Relaxed crystal structures

Rb2NaPbAs2 (Ibam), relaxed in r2SCAN:
{"group": "Ibam", "cell": {"a": 7, "b": 16.138, "c": 7.077}, "sites": [["Rb", "8j", 0.2394, 0.175, 0], ["Na", "4a", 0, 0, 0.25], ["Pb", "4b", 0.5, 0, 0.25], ["As", "8j", 0.2353, 0.3988, 0]]}

NaLiBa2As2 (Ibam), relaxed in r2SCAN:
{"group": "Ibam", "cell": {"a": 6.759, "b": 15.044, "c": 6.699}, "sites": [["Ba", "8j", 0.2572, 0.1638, 0], ["Na", "4a", 0, 0, 0.25], ["Li", "4b", 0.5, 0, 0.25], ["As", "8j", 0.2351, 0.3886, 0]]}

La2SiAs3 (Ibam), relaxed in r2SCAN:
{"group": "Ibam", "cell": {"a": 5.983, "b": 16.545, "c": 6.007}, "sites": [["La", "8j", 0.2327, 0.1511, 0], ["As", "4a", 0, 0, 0.25], ["Si", "4b", 0.5, 0, 0.25], ["As", "8j", 0.2262, 0.3371, 0]]}

NaLiSr2As2 (Ibam), relaxed in r2SCAN:
{"group": "Ibam", "cell": {"a": 6.419, "b": 14.953, "c": 6.375}, "sites": [["Sr", "8j", 0.2547, 0.1686, 0], ["Na", "4a", 0, 0, 0.25], ["Li", "4b", 0.5, 0, 0.25], ["As", "8j", 0.237, 0.3809, 0]]}

NaLiEu2As2 (Ibam), relaxed in r2SCAN:
{"group": "Ibam", "cell": {"a": 6.242, "b": 15.049, "c": 6.202}, "sites": [["Eu", "8j", 0.2532, 0.1726, 0], ["Na", "4a", 0, 0, 0.25], ["Li", "4b", 0.5, 0, 0.25], ["As", "8j", 0.2367, 0.3779, 0]]}

LiBa2MgAs2 (Ibam), relaxed in r2SCAN:
{"group": "Ibam", "cell": {"a": 6.474, "b": 15.36, "c": 6.487}, "sites": [["Ba", "8j", 0.2606, 0.1718, 0], ["Mg", "4a", 0, 0, 0.25], ["Li", "4b", 0.5, 0, 0.25], ["As", "8j", 0.257, 0.4021, 0]]}

K2NaGaAs2 (Ibam), relaxed in r2SCAN:
{"group": "Ibam", "cell": {"a": 6.726, "b": 14.838, "c": 6.574}, "sites": [["K", "8j", 0.2429, 0.1724, 0], ["Na", "4a", 0, 0, 0.25], ["Ga", "4b", 0.5, 0, 0.25], ["As", "8j", 0.2025, 0.4057, 0]]}
